Relaxed surfaces of Zr6Rh7Ga16 (Fm-3m)

Miller indices refer to the conventional cell with roughly a = 12.4 Å. A slab's termination, or an adsorbate's site, needn't be the most stable one. Unless it was free, the lattice is the bulk crystal's, which may come from another functional.

A (110) slab with H added as an adsorbate (32 Ga, 1 H, 14 Rh and 12 Zr atoms), relaxed in RPBE with the first 29 atoms held:
59
Lattice="8.8398 0 0 0 12.5013 0 0 0 22.1771" pbc="T T F"
Ga 0 4.324 6.136
Ga 0 8.177 6.136
Ga 0 1.649 6.558
Ga 0 10.852 6.558
Zr 2.31 0 6.672
Zr 6.53 0 6.672
Ga 4.42 1.873 6.83
Ga 4.42 4.629 6.768
Ga 4.42 7.873 6.768
Ga 4.42 10.629 6.83
Rh 2.157 3.097 6.886
Rh 6.682 3.097 6.886
Rh 2.157 9.404 6.886
Rh 6.682 9.404 6.886
Zr 1.736 6.251 7.283
Zr 7.103 6.251 7.283
Rh 0 0 9.007
Rh 4.42 0 9.007
Ga 2.166 1.532 9.007
Ga 6.674 1.532 9.007
Zr 0 3.798 9.007
Ga 2.757 4.301 9.007
Ga 6.083 4.301 9.007
Rh 4.42 6.251 9.007
Ga 2.757 8.2 9.007
Ga 6.083 8.2 9.007
Zr 0 8.703 9.007
Ga 2.166 10.97 9.007
Ga 6.674 10.97 9.007
Ga 4.42 1.924 10.59
Ga 4.42 10.577 10.59
Zr 1.664 6.251 10.727
Zr 7.17 6.251 10.726
Ga 0 1.536 11.115
Rh 2.208 3.042 11.144
Rh 6.627 3.047 11.147
Rh 2.208 9.459 11.144
Rh 6.627 9.454 11.147
Ga 0 10.965 11.115
Ga 4.417 4.749 11.196
Ga 4.417 7.753 11.196
Zr 2.692 0 11.802
Zr 6.156 0 11.795
Ga 0 4.209 11.842
Ga 0 8.292 11.842
H 4.426 0 12.994
Rh 0.003 0 13.249
Zr 4.425 2.706 13.25
Rh 4.436 6.251 13.219
Zr 4.425 9.795 13.25
Rh 0.024 6.251 13.303
Ga 2.291 4.74 13.508
Ga 6.572 4.739 13.506
Ga 2.291 7.762 13.508
Ga 6.572 7.763 13.506
Ga 1.622 2.027 13.571
Ga 7.228 2.025 13.573
Ga 1.622 10.475 13.571
Ga 7.228 10.476 13.573

A (110) slab with OH added as an adsorbate (32 Ga, 1 H, 1 O, 14 Rh and 12 Zr atoms), relaxed in RPBE with the first 29 atoms held:
60
Lattice="8.8398 0 0 0 12.5013 0 0 0 22.1771" pbc="T T F"
Ga 1.631 1.993 6.076
Ga 7.209 1.993 6.076
Ga 2.264 4.742 6.147
Ga 6.575 4.742 6.147
Ga 2.264 7.759 6.147
Ga 6.575 7.759 6.147
Ga 1.631 10.508 6.076
Ga 7.209 10.508 6.076
Rh 0 6.251 6.329
Rh 0 0 6.394
Zr 4.42 2.715 6.353
Rh 4.42 6.251 6.415
Zr 4.42 9.786 6.353
Ga 0 4.301 7.913
Ga 0 8.2 7.913
Zr 2.685 0 7.984
Zr 6.154 0 7.984
Ga 4.42 4.719 8.416
Ga 4.42 7.782 8.416
Ga 0 1.532 8.504
Rh 2.21 3.125 8.46
Rh 6.63 3.125 8.46
Rh 2.21 9.376 8.46
Rh 6.63 9.376 8.46
Ga 0 10.97 8.504
Zr 1.734 6.251 8.935
Zr 7.105 6.251 8.935
Ga 4.42 1.95 9.007
Ga 4.42 10.552 9.007
Rh 4.418 6.251 10.482
Rh 8.837 12.495 10.543
Ga 2.101 1.521 10.564
Ga 6.735 1.523 10.568
Ga 2.116 10.98 10.565
Ga 6.719 10.978 10.569
Zr 8.838 3.759 10.665
Ga 2.792 4.31 10.694
Ga 6.045 4.311 10.696
Ga 2.792 8.194 10.694
Ga 6.047 8.193 10.696
Zr 0 8.76 10.671
Rh 4.419 0.001 10.806
Ga 4.413 2.204 12.222
Ga 4.412 10.306 12.291
Zr 1.678 6.248 12.404
Zr 7.139 6.247 12.421
Rh 2.095 2.971 12.76
Rh 6.728 2.971 12.765
Rh 2.085 9.53 12.758
Rh 6.736 9.53 12.764
Ga 4.414 4.799 12.98
Ga 4.415 7.683 12.952
Zr 2.624 12.498 13.043
Zr 6.2 12.498 13.045
Ga 8.832 1.439 13.085
Ga 8.832 11.057 13.077
Ga 8.832 4.235 13.529
Ga 8.83 8.256 13.535
O 4.411 0.146 14.374
H 4.411 0.893 14.999

A (110) slab with OH added as an adsorbate (32 Ga, 1 H, 1 O, 14 Rh and 12 Zr atoms), relaxed in RPBE with the first 29 atoms held:
60
Lattice="8.8398 0 0 0 12.5013 0 0 0 22.1771" pbc="T T F"
Ga 0 4.324 6.136
Ga 0 8.177 6.136
Ga 0 1.649 6.558
Ga 0 10.852 6.558
Zr 2.31 0 6.672
Zr 6.53 0 6.672
Ga 4.42 1.873 6.83
Ga 4.42 4.629 6.768
Ga 4.42 7.873 6.768
Ga 4.42 10.629 6.83
Rh 2.157 3.097 6.886
Rh 6.682 3.097 6.886
Rh 2.157 9.404 6.886
Rh 6.682 9.404 6.886
Zr 1.736 6.251 7.283
Zr 7.103 6.251 7.283
Rh 0 0 9.007
Rh 4.42 0 9.007
Ga 2.166 1.532 9.007
Ga 6.674 1.532 9.007
Zr 0 3.798 9.007
Ga 2.757 4.301 9.007
Ga 6.083 4.301 9.007
Rh 4.42 6.251 9.007
Ga 2.757 8.2 9.007
Ga 6.083 8.2 9.007
Zr 0 8.703 9.007
Ga 2.166 10.97 9.007
Ga 6.674 10.97 9.007
Zr 1.707 6.253 10.742
Zr 7.132 6.253 10.743
Ga 4.419 1.778 10.771
Ga 4.42 10.664 10.823
Ga 8.838 10.909 11.039
Ga -0.001 1.623 11.103
Ga 4.419 4.72 11.124
Rh 2.217 9.462 11.135
Rh 6.621 9.461 11.135
Rh 2.226 3.043 11.165
Rh 6.612 3.044 11.166
Ga 4.419 7.785 11.22
Zr 2.392 12.488 11.581
Zr 6.446 12.489 11.581
Ga -0.001 4.238 11.821
Ga 0 8.25 11.885
Rh 8.839 0.053 13.199
Rh 4.419 6.137 13.171
Zr 4.42 2.905 13.295
Rh -0.001 6.202 13.35
Ga 2.302 7.679 13.528
Ga 6.537 7.68 13.528
Ga 1.408 10.332 13.5
Ga 7.428 10.333 13.501
Ga 1.673 1.988 13.625
Ga 7.165 1.988 13.625
Ga 2.199 4.743 13.553
Ga 6.64 4.744 13.554
Zr 4.419 9.724 13.598
O 4.421 10.532 15.343
H 4.422 11.038 16.163

A (110) slab (32 Ga, 14 Rh and 12 Zr atoms), relaxed in RPBE with the first 29 atoms held:
58
Lattice="8.8398 0 0 0 12.5013 0 0 0 22.1771" pbc="T T F"
Ga 1.631 1.993 6.076
Ga 7.209 1.993 6.076
Ga 2.264 4.742 6.147
Ga 6.575 4.742 6.147
Ga 2.264 7.759 6.147
Ga 6.575 7.759 6.147
Ga 1.631 10.508 6.076
Ga 7.209 10.508 6.076
Rh 0 6.251 6.329
Rh 0 0 6.394
Zr 4.42 2.715 6.353
Rh 4.42 6.251 6.415
Zr 4.42 9.786 6.353
Ga 0 4.301 7.913
Ga 0 8.2 7.913
Zr 2.685 0 7.984
Zr 6.154 0 7.984
Ga 4.42 4.719 8.416
Ga 4.42 7.782 8.416
Ga 0 1.532 8.504
Rh 2.21 3.125 8.46
Rh 6.63 3.125 8.46
Rh 2.21 9.376 8.46
Rh 6.63 9.376 8.46
Ga 0 10.97 8.504
Zr 1.734 6.251 8.935
Zr 7.105 6.251 8.935
Ga 4.42 1.95 9.007
Ga 4.42 10.552 9.007
Rh 4.42 6.251 10.469
Ga 2.131 1.598 10.556
Ga 6.703 1.6 10.557
Ga 2.133 10.902 10.558
Ga 6.7 10.9 10.559
Rh 8.834 12.498 10.603
Zr 0 3.912 10.691
Ga 2.809 4.31 10.682
Ga 6.031 4.31 10.683
Ga 2.809 8.192 10.683
Ga 6.032 8.192 10.683
Zr 0 8.592 10.689
Rh 4.415 0.001 10.782
Zr 1.759 6.251 12.425
Zr 7.082 6.251 12.427
Zr 2.356 0 12.829
Zr 6.49 0.001 12.829
Ga 4.422 1.964 12.821
Rh 2.14 3.082 12.771
Rh 6.703 3.083 12.772
Rh 2.141 9.419 12.773
Rh 6.703 9.418 12.774
Ga 4.423 10.541 12.83
Ga 4.421 4.737 12.939
Ga 4.42 7.766 12.939
Ga 0.002 1.628 13.058
Ga 0.002 10.873 13.057
Ga 0.001 4.315 13.558
Ga 0.002 8.186 13.558

A (111) slab (32 Ga, 14 Rh and 12 Zr atoms), relaxed in RPBE with the first 29 atoms held:
58
Lattice="8.8398 0 0 -4.4199 7.6555 0 0 0 28.127" pbc="T T F"
Ga 2.101 1.213 6.391
Ga 6.739 1.213 6.391
Ga 4.42 5.229 6.391
Ga 0 5.104 6.635
Ga 4.42 2.552 7.187
Rh -2.194 3.837 7.158
Rh 2.194 3.837 7.158
Rh 0 7.637 7.158
Rh 0 0 7.301
Ga 0 2.537 7.977
Ga -2.223 6.387 7.977
Ga 2.223 6.387 7.977
Zr 2.695 1.556 9.348
Zr 6.145 1.556 9.348
Zr 4.42 4.543 9.348
Ga -1.655 4.148 9.614
Ga 1.655 4.148 9.614
Ga 0 7.015 9.614
Ga 0 0 9.787
Rh 0 2.552 10.743
Rh -2.21 6.38 10.743
Rh 2.21 6.38 10.743
Ga 0 5.104 11.699
Ga 1.663 0.96 11.869
Ga 7.177 0.96 11.869
Ga 4.42 5.736 11.869
Zr 4.42 0.549 12.159
Zr 2.685 3.553 12.159
Zr 6.154 3.553 12.159
Ga 0 2.587 13.472
Ga -2.179 6.362 13.472
Ga 2.179 6.362 13.472
Ga 4.42 2.552 14.122
Rh 0 5.104 14.28
Rh 2.207 1.274 14.367
Rh 6.633 1.274 14.367
Rh 4.42 5.107 14.367
Ga 0 0 14.635
Ga -2.135 3.871 15.244
Ga 2.135 3.871 15.244
Ga 0 7.569 15.244
Zr 0 2.029 16.584
Zr -2.663 6.641 16.584
Zr 2.663 6.641 16.584
Ga 2.801 1.617 16.816
Ga 6.038 1.617 16.816
Ga 4.42 4.421 16.816
Ga 0 5.104 17.017
Rh -2.195 3.837 17.994
Rh 2.195 3.837 17.994
Rh 0 7.638 17.994
Ga 4.42 2.552 18.947
Zr 1.605 0.926 19.183
Zr 7.235 0.926 19.183
Zr 4.42 5.803 19.183
Ga 0 3.288 19.26
Ga -1.572 6.011 19.26
Ga 1.572 6.011 19.26

A (111) slab (32 Ga, 14 Rh and 12 Zr atoms), relaxed in RPBE with the first 29 atoms held:
58
Lattice="8.8398 0 0 -4.4199 7.6555 0 0 0 28.127" pbc="T T F"
Ga 0 3.283 6.388
Ga -1.577 6.014 6.388
Ga 1.577 6.014 6.388
Zr 1.599 0.923 6.458
Zr 7.241 0.923 6.458
Zr 4.42 5.809 6.458
Ga 4.42 2.552 6.685
Rh -2.202 3.832 7.635
Rh 2.202 3.832 7.635
Rh 0 7.646 7.635
Ga 0 5.104 8.605
Ga 2.796 1.614 8.817
Ga 6.044 1.614 8.817
Ga 4.42 4.427 8.817
Zr 0 2.029 9.072
Zr -2.663 6.641 9.072
Zr 2.663 6.641 9.072
Ga -2.166 3.853 10.391
Ga 2.166 3.853 10.391
Ga 0 7.605 10.391
Ga 0 0 11.043
Rh 2.21 1.276 11.275
Rh 6.63 1.276 11.275
Rh 0 5.104 11.275
Rh 4.42 5.104 11.275
Ga 4.42 2.552 11.507
Ga 0 2.602 12.159
Ga -2.166 6.354 12.159
Ga 2.166 6.354 12.159
Zr 4.42 0.559 13.5
Zr 2.694 3.548 13.5
Zr 6.146 3.548 13.5
Ga 1.673 0.966 13.762
Ga 7.167 0.966 13.762
Ga 4.42 5.724 13.762
Ga 0 5.104 13.915
Rh 0 2.585 14.848
Rh -2.182 6.363 14.848
Rh 2.182 6.363 14.848
Ga 0 0 15.742
Ga -1.654 4.149 16.027
Ga 1.654 4.149 16.027
Ga 0 7.014 16.027
Zr 2.694 1.555 16.281
Zr 6.146 1.555 16.281
Zr 4.42 4.545 16.281
Ga 0 2.542 17.643
Ga -2.218 6.384 17.643
Ga 2.218 6.384 17.643
Rh 0 0 18.231
Ga 4.42 2.552 18.442
Rh -2.194 3.837 18.479
Rh 2.194 3.837 18.479
Rh 0 7.636 18.479
Ga 0 5.104 19.022
Ga 2.092 1.208 19.221
Ga 6.748 1.208 19.221
Ga 4.42 5.24 19.221

A (111) slab with H added as an adsorbate (32 Ga, 1 H, 14 Rh and 12 Zr atoms), relaxed in RPBE with the first 29 atoms held:
59
Lattice="8.8398 0 0 -4.4199 7.6555 0 0 0 28.127" pbc="T T F"
Ga 2.101 1.213 6.391
Ga 6.739 1.213 6.391
Ga 4.42 5.229 6.391
Ga 0 5.104 6.635
Ga 4.42 2.552 7.187
Rh -2.194 3.837 7.158
Rh 2.194 3.837 7.158
Rh 0 7.637 7.158
Rh 0 0 7.301
Ga 0 2.537 7.977
Ga -2.223 6.387 7.977
Ga 2.223 6.387 7.977
Zr 2.695 1.556 9.348
Zr 6.145 1.556 9.348
Zr 4.42 4.543 9.348
Ga -1.655 4.148 9.614
Ga 1.655 4.148 9.614
Ga 0 7.015 9.614
Ga 0 0 9.787
Rh 0 2.552 10.743
Rh -2.21 6.38 10.743
Rh 2.21 6.38 10.743
Ga 0 5.104 11.699
Ga 1.663 0.96 11.869
Ga 7.177 0.96 11.869
Ga 4.42 5.736 11.869
Zr 4.42 0.549 12.159
Zr 2.685 3.553 12.159
Zr 6.154 3.553 12.159
Ga 0 2.583 13.477
Ga -2.183 6.364 13.477
Ga 2.183 6.364 13.477
Ga 4.42 2.552 14.12
Rh 0 5.104 14.289
Rh 2.205 1.273 14.364
Rh 6.634 1.273 14.364
Rh 4.42 5.109 14.364
Ga 0 0 14.661
Ga -2.132 3.873 15.249
Ga 2.132 3.873 15.249
Ga 0 7.566 15.249
Zr 0 2.036 16.592
Zr -2.657 6.638 16.592
Zr 2.657 6.638 16.592
Ga 2.808 1.621 16.798
Ga 6.032 1.621 16.798
Ga 4.42 4.414 16.798
Ga 0 5.104 17.046
Rh 4.42 0.001 18.033
Rh 2.211 3.827 18.033
Rh 6.629 3.827 18.033
Ga 4.42 2.552 18.936
Zr 1.646 0.95 19.177
Zr 7.194 0.95 19.177
Zr 4.42 5.755 19.177
Ga 0 3.284 19.268
Ga -1.576 6.013 19.268
Ga 1.576 6.013 19.268
H 0 0 20.106

A (111) slab with CO added as an adsorbate (1 C, 32 Ga, 1 O, 14 Rh and 12 Zr atoms), relaxed in RPBE with the first 29 atoms held:
60
Lattice="8.8398 0 0 -4.4199 7.6555 0 0 0 28.127" pbc="T T F"
Ga 2.101 1.213 6.391
Ga 6.739 1.213 6.391
Ga 4.42 5.229 6.391
Ga 0 5.104 6.635
Ga 4.42 2.552 7.187
Rh -2.194 3.837 7.158
Rh 2.194 3.837 7.158
Rh 0 7.637 7.158
Rh 0 0 7.301
Ga 0 2.537 7.977
Ga -2.223 6.387 7.977
Ga 2.223 6.387 7.977
Zr 2.695 1.556 9.348
Zr 6.145 1.556 9.348
Zr 4.42 4.543 9.348
Ga -1.655 4.148 9.614
Ga 1.655 4.148 9.614
Ga 0 7.015 9.614
Ga 0 0 9.787
Rh 0 2.552 10.743
Rh -2.21 6.38 10.743
Rh 2.21 6.38 10.743
Ga 0 5.104 11.699
Ga 1.663 0.96 11.869
Ga 7.177 0.96 11.869
Ga 4.42 5.736 11.869
Zr 4.42 0.549 12.159
Zr 2.685 3.553 12.159
Zr 6.154 3.553 12.159
Ga 0 2.576 13.463
Ga -2.189 6.367 13.463
Ga 2.166 6.354 13.492
Ga 4.418 2.551 14.116
Rh -0.048 5.076 14.302
Rh 2.211 1.276 14.366
Rh 6.63 1.265 14.378
Rh 4.411 5.109 14.378
Ga 0.006 0.003 14.648
Ga -2.175 3.848 15.262
Ga 2.157 3.881 15.264
Ga 0.02 7.583 15.264
Zr 0 2.061 16.546
Zr -2.635 6.625 16.546
Zr 2.764 6.699 16.676
Ga 2.797 1.615 16.823
Ga 6.056 1.63 16.835
Ga 4.439 4.43 16.835
Ga -0.003 5.102 16.916
Rh 4.437 0.035 18.087
Rh 2.248 3.825 18.087
Rh 6.593 3.806 18.148
Ga 4.421 2.552 18.947
Ga 0.009 3.335 19.141
Ga 1.453 5.942 19.125
Ga -1.528 5.996 19.141
Zr 1.573 0.908 19.237
Zr 7.197 0.927 19.275
Zr 4.402 5.769 19.275
C 0.134 0.077 20.472
O 3.461 7.102 20.921

A (110) slab with CO added as an adsorbate (1 C, 32 Ga, 1 O, 14 Rh and 12 Zr atoms), relaxed in RPBE with the first 29 atoms held:
60
Lattice="8.8398 0 0 0 12.5013 0 0 0 22.1771" pbc="T T F"
Ga 0 4.321 6.135
Ga 0 8.18 6.135
Ga 0 1.645 6.556
Ga 0 10.857 6.556
Zr 2.314 0 6.672
Zr 6.526 0 6.672
Ga 4.42 1.876 6.832
Ga 4.42 4.634 6.757
Ga 4.42 7.867 6.757
Ga 4.42 10.625 6.832
Rh 2.156 3.099 6.886
Rh 6.684 3.099 6.886
Rh 2.156 9.402 6.886
Rh 6.684 9.402 6.886
Zr 1.738 6.251 7.279
Zr 7.102 6.251 7.279
Rh 0 0 9.007
Rh 4.42 0 9.007
Ga 2.166 1.532 9.007
Ga 6.674 1.532 9.007
Zr 0 3.798 9.007
Ga 2.757 4.301 9.007
Ga 6.083 4.301 9.007
Rh 4.42 6.251 9.007
Ga 2.757 8.2 9.007
Ga 6.083 8.2 9.007
Zr 0 8.703 9.007
Ga 2.166 10.97 9.007
Ga 6.674 10.97 9.007
Ga 4.42 10.533 10.493
Ga 4.42 1.919 10.552
Zr 1.688 6.25 10.729
Zr 7.152 6.25 10.729
Ga 0 1.521 11.071
Ga 0 10.983 11.078
Rh 2.244 3.021 11.182
Rh 6.596 3.021 11.182
Ga 4.42 4.79 11.185
Ga 4.42 7.723 11.22
Rh 2.234 9.506 11.167
Rh 6.606 9.506 11.167
Ga 0 4.213 11.862
Ga 0 8.298 11.854
Zr 2.641 12.47 11.878
Zr 6.198 12.47 11.878
Zr 4.42 2.795 13.221
Zr 4.42 9.818 13.238
Rh 0 12.498 13.247
Rh 4.42 6.23 13.269
Rh 0 6.263 13.314
C 4.42 11.895 13.384
Ga 1.41 2.184 13.55
Ga 7.43 2.184 13.55
O 4.42 0.705 13.572
Ga 2.237 4.801 13.577
Ga 6.603 4.801 13.577
Ga 2.266 7.709 13.56
Ga 6.574 7.709 13.56
Ga 1.417 10.308 13.585
Ga 7.422 10.308 13.585
